Relaxed structures from a DFT study of interstitial H in amorphous In-Ga-Zn oxide (In:Ga:Zn = 5:1:3)

They can include metastable forms and reference structures, such as a clean host or a free molecule. Learned potentials proposed many of the starting structures, and made any amorphous part.

A periodic cell (Ga8HIn40O96Zn24, charge -1), relaxed in HSE06:
169
Lattice="12.8931 0 0 0 12.8931 0 0 0 12.8931" pbc="T T T"
O 7.655 3.081 0.129
O 4.151 10.061 0.114
O 7.285 10.795 0.146
O 5.842 7.91 0.337
Zn 9.263 1.916 0.391
H 2.422 0.909 0.52
O 12.059 8.388 0.52
In 1.491 4.73 0.655
O 4.385 2.714 0.908
O 9.017 8.472 0.927
In 6.256 1.635 0.987
O 3.274 5.877 0.984
O 12.384 2.783 1.06
In 3.833 7.904 1.159
O 8.268 0.605 1.431
Zn 0.608 7.627 1.426
O 9.59 5.559 1.554
O 12.699 5.719 1.567
Zn 1.006 11.783 1.62
O 6.192 5.388 1.672
Zn 7.139 8.826 1.661
In 10.848 9.764 1.713
Zn 4.473 11.235 1.652
Zn 2.829 1.778 1.939
In 7.966 4.206 1.942
O 5.507 12.821 1.886
O 9.672 2.865 2.113
In 4.344 4.422 2.122
In 7.508 11.658 2.103
Ga 9.394 7.202 2.239
O 2.28 3.655 2.292
In 11.197 4.319 2.284
Ga 12.508 1.628 2.532
O 2.051 8.092 2.515
O 5.987 10.185 2.515
O 1.162 0.631 2.628
O 12.566 10.701 2.594
O 2.697 11.146 2.561
O 9.261 10.61 2.825
O 11.166 0.43 2.85
O 6.626 2.731 2.873
O 4.691 7.85 3.093
O 7.875 7.721 3.188
O 10.738 8.029 3.199
In 9.196 1.118 3.386
In 6.219 6.487 3.587
O 3.754 1.439 3.707
O 12.402 3.055 3.737
In 1.461 9.776 3.727
Zn 1.237 4.08 3.817
Zn 5.544 0.454 3.952
O 7.733 5.039 3.952
O 7.417 12.785 3.983
O 4.447 5.276 4.094
In 2.627 12.579 4.137
O 10.75 5.351 4.176
In 2.948 6.986 4.206
Zn 9.377 9.227 4.32
In 11.642 11.88 4.348
O 1.159 5.87 4.429
In 5.14 9.656 4.356
In 12.183 6.826 4.485
O 0.3 8.561 4.837
In 7.086 3.19 4.876
O 3.165 9.07 4.944
O 0.96 11.486 4.944
O 4.516 11.649 4.869
O 9.11 2.536 4.992
Zn 8.907 6.03 5.067
O 7.182 9.893 5.177
O 9.765 12.808 5.19
O 10.765 10.233 5.298
Zn 10.41 3.939 5.462
O 1.737 3.286 5.561
O 5.973 7.436 5.613
In 3.634 2.305 5.675
Zn 0.069 2.38 5.662
In 8.059 11.722 5.698
O 12.239 0.608 5.814
O 5.735 1.768 5.751
O 8.928 7.782 5.936
O 2.781 0.445 6.133
O 3.117 6.612 6.345
Ga 7.27 8.51 6.388
O 6.671 4.463 6.453
In 5.038 5.76 6.495
In 12.135 9.238 6.485
O 11.799 7.034 6.591
In 10.283 1.253 6.69
Zn 2.045 4.952 6.654
O 11.517 3.06 6.815
O 9.42 5.067 6.758
Zn 2.849 8.546 6.812
In 0.891 12.514 6.861
O 3.866 3.917 6.974
In 4.212 11.827 7.009
O 6.421 12.057 7.061
O 12.465 11.034 7.647
O 8.985 11.464 7.633
In 6.47 1.229 7.742
O 8.538 1.918 7.734
In 9.919 6.986 7.698
O 1.107 8.659 7.697
O 4.203 9.741 7.654
In 7.974 4.218 8.056
O 7.193 9.069 8.113
O 0.876 5.146 8.241
O 2.278 11.675 8.239
O 1.061 1.244 8.274
Zn 11.932 4.22 8.266
O 4.579 0.524 8.44
O 10.914 8.797 8.364
In 12.848 7.057 8.502
O 5.216 5.665 8.592
Ga 4.638 3.906 8.664
In 10.634 10.878 8.683
O 10.965 0.793 8.79
In 7.28 11.11 8.796
O 6.243 3.056 8.957
O 8.353 6.279 8.977
Zn 2.741 0.704 9.059
O 11.158 5.792 9.065
In 1.04 10.209 9.127
Ga 12.589 1.431 9.388
Ga 4.381 9.624 9.45
O 7.224 0.248 9.6
Zn 7.214 7.766 9.572
O 3.313 3.296 9.743
In 9.092 1.184 9.771
O 12.572 3.209 9.929
O 8.711 3.481 10.018
In 1.578 4.434 10.174
O 2.69 6.284 10.224
O 5.562 10.938 10.162
Zn 4.602 6.3 10.305
O 0.363 8.195 10.284
O 5.258 8.189 10.292
O 12.196 10.726 10.33
Zn 5.296 0.186 10.392
O 2.752 9.837 10.364
O 9.564 11.779 10.365
In 9.651 5.392 10.616
O 3.29 0.645 10.923
O 7.904 9.087 10.952
In 6.873 3.498 11.107
O 12.858 0.777 11.195
Ga 1.612 7.258 11.277
O 10.508 7.278 11.432
O 5.247 4.77 11.479
In 11.659 9.004 11.461
In 11.29 12.293 11.514
O 10.248 1.345 11.713
O 5.755 1.701 11.652
In 3.815 2.633 11.728
O 7.885 5.955 11.711
In 11.954 2.772 11.935
O 0.612 5.808 11.853
In 5.998 9.587 11.893
Zn 8.778 10.688 11.86
Zn 1.765 0.282 12.013
O 1.815 3.355 12.012
O 10.842 4.478 12.08
Zn 8.701 7.676 12.114
Ga 2.512 10.079 12.177
O 10.646 10.666 12.645
O 1.304 11.357 12.631
Zn 6.219 6.019 12.715
Zn 11.666 6.168 12.669
O 2.117 8.308 12.688

A periodic cell (Ga8HIn40O96Zn24, charge -1), relaxed in r2SCAN:
169
Lattice="12.8931 0 0 0 12.8931 0 0 0 12.8931" pbc="T T T"
O 4.133 10.058 0.146
O 7.255 10.898 0.137
O 7.657 3.117 0.157
O 5.84 7.928 0.331
Zn 9.28 1.911 0.367
O 12.037 8.374 0.51
In 1.469 4.716 0.746
O 4.257 2.602 0.922
O 8.964 8.529 0.944
In 6.238 1.632 0.986
O 3.336 5.806 0.983
O 12.601 3.08 1.148
In 3.838 7.847 1.166
Zn 0.59 7.674 1.447
O 8.22 0.68 1.484
O 9.607 5.622 1.522
Zn 0.977 11.792 1.577
O 6.2 5.461 1.658
O 12.711 5.822 1.678
Zn 7.093 8.825 1.677
In 10.829 9.78 1.707
Zn 4.477 11.227 1.671
In 7.972 4.261 1.921
O 5.465 12.835 1.931
Zn 2.837 1.861 2.044
O 9.667 2.919 2.147
In 7.504 11.688 2.127
O 1.253 0.744 2.24
In 4.447 4.35 2.199
Ga 9.376 7.246 2.242
In 11.2 4.378 2.319
Ga 12.553 1.711 2.442
O 2.346 3.73 2.42
O 2.054 8.078 2.531
O 5.99 10.197 2.534
O 2.675 11.169 2.526
O 12.575 10.72 2.558
O 6.374 2.913 2.829
O 9.282 10.692 2.845
O 11.259 0.49 2.854
O 4.687 7.865 3.106
O 7.87 7.764 3.217
O 10.718 8.076 3.206
In 9.256 1.146 3.387
In 6.226 6.511 3.611
O 3.739 1.436 3.748
In 1.452 9.794 3.709
O 12.416 3.039 3.776
Zn 1.197 4.114 3.871
O 7.759 5.061 3.94
Zn 5.53 0.442 4.004
O 7.405 12.843 4.008
In 2.679 12.547 4.147
O 4.472 5.302 4.17
O 10.743 5.371 4.202
In 2.943 6.998 4.232
Zn 9.326 9.28 4.327
In 5.153 9.644 4.395
In 11.639 11.906 4.352
In 12.172 6.867 4.477
O 1.152 5.878 4.566
O 0.282 8.608 4.841
In 7.048 3.221 4.851
O 0.951 11.551 4.897
O 4.518 11.643 4.882
O 9.072 2.563 5.004
O 3.141 9.101 4.951
Zn 8.921 6.06 5.07
O 7.235 9.912 5.163
O 9.773 12.83 5.162
O 10.735 10.265 5.303
Zn 10.38 3.957 5.489
O 1.714 3.293 5.597
O 5.933 7.512 5.61
O 5.716 1.789 5.732
In 3.611 2.334 5.699
Zn 0.051 2.389 5.699
In 8.055 11.761 5.719
O 12.224 0.622 5.846
O 8.931 7.816 5.923
O 2.778 0.452 6.135
O 6.648 4.521 6.425
O 3.092 6.657 6.392
Ga 7.275 8.527 6.389
In 5.004 5.8 6.501
In 12.101 9.275 6.503
Zn 1.983 5.002 6.629
O 11.775 7.079 6.594
In 10.257 1.263 6.703
O 11.489 3.079 6.841
O 9.414 5.114 6.764
Zn 2.816 8.584 6.817
In 0.901 12.557 6.886
O 3.84 3.956 6.99
O 6.343 12.027 7.032
In 4.139 11.833 7.072
O 12.45 11.08 7.646
In 6.43 1.211 7.717
In 9.908 7.06 7.715
O 1.082 8.678 7.693
O 4.19 9.717 7.666
O 8.948 11.523 7.681
O 8.496 1.842 7.751
In 7.902 4.369 8.065
O 7.137 9.05 8.116
O 1.075 1.383 8.208
O 0.848 5.14 8.24
O 2.252 11.671 8.248
Zn 11.857 4.255 8.283
O 4.51 0.6 8.434
O 10.9 8.869 8.411
In 12.85 7.064 8.498
O 5.244 5.66 8.624
Ga 4.633 3.911 8.663
In 10.64 10.981 8.726
O 10.945 0.763 8.761
In 7.186 11.047 8.776
O 6.214 3.026 8.95
O 8.325 6.402 8.945
Zn 2.797 1.199 9.037
O 11.15 5.845 9.084
In 1.013 10.221 9.132
Ga 12.557 1.465 9.31
O 7.069 0.124 9.546
Ga 4.33 9.575 9.465
Zn 7.165 7.776 9.623
In 8.974 1.029 9.714
O 3.252 3.229 9.681
O 12.526 3.227 9.94
O 8.676 3.721 9.919
In 1.515 4.424 10.184
O 5.449 10.919 10.186
O 2.688 6.233 10.275
Zn 4.606 6.273 10.343
O 0.355 8.168 10.303
O 5.233 8.159 10.321
Zn 5.248 0.164 10.397
O 2.71 9.8 10.384
O 12.213 10.745 10.37
O 9.623 11.887 10.442
In 9.639 5.455 10.641
O 7.879 9.203 10.919
O 0.057 0.696 10.979
O 3.319 0.729 10.96
In 6.941 3.405 11.073
Ga 1.578 7.215 11.31
H 8.755 1.585 11.373
In 11.62 9.001 11.435
Zn 1.743 0.003 11.524
O 5.227 4.663 11.474
O 10.455 7.291 11.471
O 5.756 1.691 11.673
In 3.856 2.75 11.733
O 7.811 6.097 11.662
In 11.369 12.313 11.65
O 0.576 5.774 11.909
In 5.978 9.635 11.909
Zn 8.755 10.791 11.863
In 12.105 2.827 12.02
O 1.786 3.324 12.039
O 10.836 4.475 12.114
Zn 8.652 7.78 12.11
Ga 2.511 10.023 12.197
O 10.914 1.205 12.592
O 10.612 10.618 12.639
O 1.345 11.38 12.601
Zn 6.191 6.013 12.688
Zn 11.619 6.185 12.743
O 2.097 8.272 12.72

A periodic cell (Ga8HIn40O96Zn24, charge -1), relaxed in HSE06:
169
Lattice="12.8931 0 0 0 12.8931 0 0 0 12.8931" pbc="T T T"
O 7.663 3.098 0.174
O 4.127 10.056 0.162
O 7.256 10.885 0.187
O 5.841 7.937 0.347
Zn 9.258 1.898 0.451
O 12.08 8.45 0.547
In 1.446 4.702 0.704
In 6.249 1.629 1.036
O 4.303 2.624 0.956
O 3.287 5.844 0.973
O 8.992 8.554 0.965
O 12.508 3.074 1.061
In 3.845 7.864 1.164
Zn 0.613 7.641 1.437
O 8.228 0.65 1.537
O 6.193 5.418 1.639
O 9.576 5.598 1.555
O 12.678 5.808 1.584
Zn 0.99 11.798 1.594
Zn 7.092 8.823 1.692
In 10.841 9.801 1.727
Zn 4.481 11.231 1.686
Zn 2.849 1.861 2.049
In 7.963 4.222 1.968
O 5.472 12.838 1.972
O 1.228 0.781 2.116
In 4.384 4.411 2.138
O 9.678 2.911 2.186
Ga 9.377 7.244 2.229
In 7.505 11.674 2.178
In 11.189 4.389 2.344
Ga 12.547 1.727 2.388
O 2.319 3.728 2.367
O 2.066 8.129 2.51
O 5.985 10.198 2.558
O 12.574 10.748 2.583
O 2.68 11.196 2.561
O 11.262 0.514 2.866
O 6.475 2.84 2.873
O 9.283 10.669 2.862
O 4.689 7.86 3.104
O 7.854 7.715 3.191
O 10.719 8.059 3.206
In 9.255 1.134 3.432
In 6.205 6.489 3.593
O 12.455 3.058 3.711
In 1.45 9.807 3.71
O 3.704 1.421 3.767
Zn 1.235 4.133 3.86
Zn 5.548 0.447 4.038
O 7.723 5.047 3.96
O 4.433 5.306 4.117
O 7.423 12.816 4.053
O 10.743 5.37 4.22
In 2.928 7.016 4.206
In 2.715 12.521 4.203
O 1.135 5.928 4.421
Zn 9.386 9.291 4.351
In 5.152 9.643 4.403
In 11.665 11.932 4.361
In 12.165 6.879 4.475
O 0.301 8.607 4.833
In 7.061 3.192 4.885
O 3.149 9.087 4.947
O 0.967 11.565 4.908
O 4.518 11.626 4.928
O 9.074 2.551 5.032
Zn 8.898 6.113 5.017
O 7.194 9.92 5.191
O 9.79 12.811 5.192
O 10.805 10.276 5.296
Zn 0.01 2.442 5.644
O 1.708 3.321 5.598
Zn 10.3 3.999 5.554
O 5.949 7.463 5.609
O 5.698 1.774 5.747
In 3.599 2.323 5.705
O 12.253 0.649 5.844
In 8.06 11.753 5.769
O 8.929 7.87 5.891
O 2.785 0.458 6.166
O 6.574 4.485 6.414
O 3.068 6.623 6.369
Ga 7.254 8.525 6.395
In 4.97 5.785 6.471
In 12.152 9.282 6.494
O 11.8 7.072 6.571
In 10.296 1.26 6.71
Zn 2.001 4.961 6.709
O 9.298 5.179 6.744
O 11.472 3.11 6.84
Zn 2.811 8.564 6.812
In 0.905 12.576 6.903
O 3.828 3.94 7
In 4.138 11.805 7.107
O 6.341 11.993 7.06
In 9.933 7.081 7.642
O 12.461 11.082 7.65
In 6.43 1.153 7.734
O 8.507 1.596 7.728
O 1.079 8.659 7.701
O 4.162 9.69 7.696
O 8.937 11.376 7.705
In 7.724 4.627 8.101
O 7.045 9.019 8.118
O 2.246 11.635 8.215
O 1.095 1.352 8.267
Zn 11.871 4.242 8.327
O 0.848 5.15 8.293
O 10.957 8.844 8.366
O 4.515 0.551 8.461
In 12.816 7.074 8.513
Ga 4.665 3.854 8.646
O 5.354 5.591 8.599
In 10.657 10.924 8.716
O 10.986 0.752 8.763
In 7.163 10.979 8.8
O 6.219 2.947 8.928
O 8.35 6.546 8.889
O 11.126 5.858 9.046
Zn 2.827 1.203 9.077
In 1.025 10.211 9.118
Ga 12.579 1.435 9.359
Ga 4.319 9.531 9.488
O 7.053 0.022 9.587
In 8.976 0.888 9.664
O 3.288 3.223 9.683
Zn 7.158 7.81 9.695
O 8.57 3.914 9.851
O 12.546 3.206 9.974
In 1.555 4.407 10.209
O 5.408 10.875 10.224
O 2.746 6.201 10.278
Zn 4.667 6.212 10.328
O 0.376 8.147 10.308
Zn 5.236 0.11 10.426
O 5.217 8.129 10.355
O 2.694 9.787 10.386
O 12.229 10.723 10.362
O 9.659 11.864 10.432
In 9.58 5.582 10.585
O 7.871 9.325 10.892
O 0.053 0.679 11.033
O 3.323 0.74 10.998
In 6.993 3.254 11.042
H 8.625 1.759 11.141
Ga 1.624 7.197 11.282
O 5.328 4.616 11.457
O 7.774 6.355 11.541
O 10.497 7.358 11.466
In 11.703 9.03 11.487
Zn 1.75 0.035 11.599
In 11.38 12.305 11.627
O 5.765 1.636 11.718
In 3.922 2.757 11.748
O 0.592 5.759 11.857
In 5.976 9.643 11.935
Zn 8.755 10.848 11.901
In 11.907 2.878 11.974
O 1.912 3.365 12.043
O 10.741 4.555 12.027
Zn 8.717 7.934 12.091
Ga 2.513 10.011 12.197
O 10.738 1.232 12.388
O 1.367 11.368 12.619
Zn 6.278 6.008 12.678
Zn 11.634 6.174 12.68
O 2.115 8.254 12.698
O 10.631 10.659 12.66

A periodic cell (Ga8HIn40O96Zn24, charge -1), relaxed in r2SCAN:
169
Lattice="12.8931 0 0 0 12.8931 0 0 0 12.8931" pbc="T T T"
O 7.579 3.035 0.09
O 4.177 10.124 0.098
O 7.289 10.882 0.167
Zn 9.264 1.934 0.368
O 5.866 7.972 0.364
O 12.034 8.422 0.511
In 1.488 4.884 0.666
O 3.328 5.919 0.95
In 6.228 1.613 1.019
O 4.334 2.69 1.002
O 9.029 8.524 1.002
O 12.345 2.818 1.076
In 3.843 7.957 1.153
O 8.266 0.629 1.441
Zn 0.592 7.722 1.423
O 9.547 5.592 1.505
O 6.21 5.446 1.647
O 12.696 5.808 1.599
Zn 1.006 11.754 1.581
Zn 7.141 8.848 1.684
In 10.816 9.781 1.74
Zn 4.486 11.232 1.673
In 7.948 4.219 1.913
Zn 2.834 1.872 2.047
O 5.486 12.824 1.952
O 9.637 2.88 2.089
In 4.374 4.463 2.134
In 7.519 11.677 2.15
In 11.197 4.328 2.218
O 2.273 3.755 2.296
Ga 9.375 7.184 2.312
O 1.281 0.689 2.375
Ga 12.554 1.621 2.482
O 2.049 8.083 2.52
O 5.994 10.196 2.546
O 2.703 11.142 2.543
O 12.578 10.707 2.581
O 11.217 0.422 2.831
O 6.558 2.79 2.851
O 9.273 10.677 2.894
O 4.678 7.871 3.104
O 7.865 7.787 3.234
O 10.713 8.056 3.233
In 9.238 1.138 3.385
In 6.22 6.523 3.583
O 3.771 1.454 3.748
O 12.463 2.985 3.737
In 1.453 9.785 3.725
Zn 1.197 4.108 3.819
O 7.74 5.059 3.933
Zn 5.554 0.454 4.001
O 7.423 12.828 4.026
O 4.469 5.288 4.131
O 10.858 5.287 4.076
In 2.674 12.564 4.135
In 2.946 7.005 4.226
Zn 9.29 9.203 4.349
In 5.158 9.644 4.4
In 11.622 11.871 4.367
In 12.15 6.824 4.473
O 1.174 5.859 4.56
O 0.273 8.568 4.819
In 7.082 3.203 4.856
O 0.965 11.529 4.904
O 4.55 11.66 4.883
O 9.116 2.573 4.995
O 3.15 9.103 4.954
O 7.222 9.891 5.217
O 9.786 12.841 5.189
O 10.694 10.226 5.323
Zn 10.413 4.024 5.409
Zn 8.408 5.891 5.497
Zn 0.087 2.369 5.64
O 1.751 3.294 5.559
O 5.936 7.485 5.634
In 3.641 2.333 5.699
In 8.093 11.728 5.726
O 12.257 0.602 5.837
O 5.765 1.82 5.769
O 8.831 7.713 6.028
O 2.803 0.453 6.139
O 6.818 4.658 6.411
O 3.118 6.645 6.37
In 5.016 5.775 6.537
Ga 7.222 8.54 6.483
In 12.106 9.236 6.481
Zn 1.955 5.032 6.553
O 11.767 7.04 6.594
In 10.303 1.312 6.683
O 11.537 3.098 6.761
Zn 2.859 8.577 6.825
O 9.5 5.007 6.859
In 0.935 12.517 6.872
O 3.874 3.924 7.023
In 4.217 11.82 7.041
O 6.425 12.031 7.114
O 4.302 9.674 7.619
O 12.487 11.041 7.624
In 6.512 1.212 7.743
O 1.103 8.632 7.652
O 8.999 11.497 7.663
O 8.553 1.955 7.77
In 9.926 7.018 7.751
In 7.993 4.19 8.137
O 2.323 11.528 8.147
Zn 11.87 4.263 8.218
O 0.87 5.159 8.203
O 7.192 9.031 8.219
O 1.099 1.268 8.261
O 4.573 0.636 8.389
O 10.928 8.844 8.401
In 12.844 7.065 8.505
O 5.181 5.652 8.639
Ga 4.58 3.91 8.739
In 10.679 10.968 8.701
O 10.985 0.785 8.758
O 6.205 3.056 8.94
In 7.343 11.073 8.878
Zn 2.868 1.307 8.953
O 8.352 6.25 8.977
O 11.169 5.817 9.116
In 1.033 10.161 9.105
Ga 12.597 1.457 9.358
Ga 4.438 9.555 9.42
O 7.216 0.268 9.64
Zn 7.263 7.703 9.716
H 2.888 12.078 9.743
In 9.121 1.203 9.818
O 3.243 3.144 9.796
O 12.537 3.247 9.854
O 8.641 3.482 10.119
O 5.554 10.931 10.138
In 1.528 4.5 10.152
O 2.708 6.302 10.221
Zn 5.273 0.099 10.33
O 5.302 8.175 10.347
O 0.382 8.272 10.26
O 2.789 9.756 10.328
O 12.22 10.805 10.333
Zn 4.632 6.314 10.37
O 9.588 11.886 10.398
O 3.128 12.733 10.446
In 9.606 5.426 10.678
O 7.944 9.264 10.917
In 6.688 3.339 11.088
O 0.006 0.83 11.157
Ga 1.651 7.347 11.253
O 10.508 7.354 11.406
In 11.663 9.075 11.443
O 5.287 4.83 11.497
O 5.495 1.589 11.641
O 7.852 6.277 11.615
In 11.341 12.364 11.569
O 10.301 1.418 11.73
Zn 1.822 0.276 11.9
In 12.072 2.867 11.922
O 0.594 5.958 11.854
In 6.026 9.643 11.906
Zn 8.785 10.841 11.892
In 3.45 2.312 11.977
O 1.547 3.469 12.012
O 10.866 4.545 12.117
Zn 8.772 7.884 12.136
Ga 2.557 10.136 12.128
O 1.334 11.41 12.597
Zn 6.262 6.083 12.688
Zn 11.66 6.272 12.675
O 2.125 8.383 12.694
O 10.649 10.726 12.671

A periodic cell (Ga8HIn40O96Zn24, charge -1), relaxed in HSE06:
169
Lattice="12.8931 0 0 0 12.8931 0 0 0 12.8931" pbc="T T T"
O 7.573 3.031 0.104
O 4.192 10.127 0.09
O 7.301 10.854 0.175
Zn 9.261 1.932 0.373
O 5.868 7.97 0.375
O 12.075 8.488 0.537
In 1.497 4.89 0.639
O 3.313 5.946 0.942
In 6.237 1.63 1.037
O 4.35 2.709 1.018
O 9.063 8.509 1.013
O 12.295 2.781 1.057
In 3.852 7.968 1.159
O 8.277 0.618 1.45
Zn 0.603 7.697 1.424
O 9.553 5.569 1.549
O 12.695 5.789 1.551
Zn 1.015 11.739 1.59
O 6.213 5.42 1.66
Zn 7.165 8.86 1.688
In 10.823 9.789 1.746
Zn 4.489 11.252 1.654
In 7.956 4.207 1.944
O 5.49 12.844 1.944
Zn 2.829 1.89 2.064
O 9.641 2.875 2.099
In 4.347 4.5 2.103
In 7.526 11.68 2.143
In 11.207 4.311 2.223
O 2.266 3.774 2.272
Ga 9.384 7.176 2.322
O 1.274 0.687 2.353
Ga 12.548 1.605 2.467
O 2.058 8.102 2.521
O 5.997 10.218 2.535
O 12.574 10.718 2.601
O 2.713 11.146 2.566
O 11.209 0.426 2.866
O 6.626 2.745 2.876
O 9.258 10.644 2.888
O 4.69 7.895 3.11
O 7.861 7.768 3.222
O 10.723 8.04 3.245
In 9.227 1.142 3.39
In 6.211 6.523 3.567
O 12.497 2.972 3.706
In 1.447 9.791 3.733
O 3.749 1.452 3.761
Zn 1.211 4.119 3.817
Zn 5.557 0.469 3.998
O 7.717 5.058 3.962
O 7.426 12.813 4.019
O 4.447 5.312 4.086
O 10.933 5.262 4.072
In 2.669 12.567 4.145
In 2.957 7.02 4.222
Zn 9.341 9.185 4.353
In 5.136 9.696 4.366
In 11.623 11.891 4.389
O 1.19 5.88 4.536
In 12.165 6.824 4.491
O 0.277 8.572 4.823
In 7.088 3.198 4.872
O 0.968 11.539 4.905
O 4.534 11.682 4.893
O 9.112 2.573 4.994
O 3.16 9.11 4.952
O 7.144 9.908 5.233
O 9.769 12.848 5.209
O 10.726 10.236 5.319
Zn 10.365 4.064 5.415
Zn 0.054 2.389 5.614
O 1.742 3.304 5.563
Zn 8.275 5.935 5.558
In 3.621 2.327 5.705
O 6.014 7.385 5.659
In 8.076 11.728 5.717
O 5.75 1.831 5.766
O 12.252 0.608 5.85
O 8.829 7.753 6.039
O 2.789 0.458 6.145
O 6.789 4.616 6.437
O 3.132 6.648 6.356
In 5.007 5.758 6.548
Ga 7.208 8.559 6.482
In 12.116 9.234 6.48
Zn 1.96 5.039 6.56
O 11.771 7.04 6.592
In 10.29 1.335 6.676
O 11.512 3.119 6.75
Zn 2.86 8.584 6.826
O 9.442 5.033 6.853
In 0.922 12.515 6.876
O 3.869 3.913 7.02
In 4.205 11.834 7.043
O 6.421 12.068 7.099
O 4.295 9.698 7.629
O 12.472 11.036 7.632
O 8.987 11.444 7.639
In 6.495 1.234 7.739
In 9.925 7.006 7.731
O 1.095 8.628 7.658
O 8.534 1.966 7.761
O 2.306 11.513 8.125
In 7.975 4.194 8.153
Zn 11.901 4.258 8.223
O 0.875 5.184 8.222
O 7.165 9.069 8.212
O 1.088 1.234 8.282
O 4.568 0.635 8.387
O 10.931 8.821 8.377
In 12.823 7.076 8.514
O 5.164 5.636 8.633
Ga 4.571 3.897 8.739
In 10.657 10.918 8.687
O 10.956 0.828 8.752
In 7.32 11.112 8.84
Zn 2.859 1.302 8.98
O 6.195 3.055 8.954
O 8.354 6.269 8.988
O 11.157 5.815 9.097
In 1.027 10.159 9.099
Ga 12.58 1.452 9.354
Ga 4.451 9.57 9.425
O 7.223 0.281 9.622
Zn 7.282 7.75 9.692
H 2.892 12.057 9.717
In 9.108 1.222 9.801
O 3.236 3.145 9.797
O 12.556 3.238 9.852
O 8.618 3.487 10.113
O 5.581 10.932 10.146
In 1.545 4.5 10.159
O 2.72 6.293 10.228
Zn 5.275 0.112 10.332
O 5.309 8.187 10.345
O 0.393 8.273 10.259
O 2.792 9.766 10.318
O 12.209 10.784 10.328
Zn 4.643 6.319 10.36
O 9.576 11.85 10.361
O 3.12 12.703 10.424
In 9.613 5.423 10.667
O 7.952 9.211 10.956
O 12.861 0.81 11.148
In 6.681 3.348 11.106
Ga 1.671 7.355 11.24
O 10.559 7.358 11.418
O 5.329 4.864 11.495
In 11.701 9.081 11.479
In 11.299 12.357 11.526
O 5.498 1.603 11.647
O 10.27 1.402 11.707
O 7.923 6.219 11.676
O 0.618 5.97 11.84
Zn 1.803 0.254 11.875
In 12.074 2.852 11.91
In 6.04 9.627 11.912
Zn 8.793 10.803 11.884
In 3.436 2.256 12.018
O 1.533 3.477 12.01
O 10.876 4.524 12.072
Ga 2.576 10.132 12.118
Zn 8.811 7.847 12.152
Zn 11.684 6.233 12.64
O 1.36 11.397 12.607
Zn 6.303 6.084 12.705
O 2.158 8.381 12.679
O 10.652 10.74 12.668
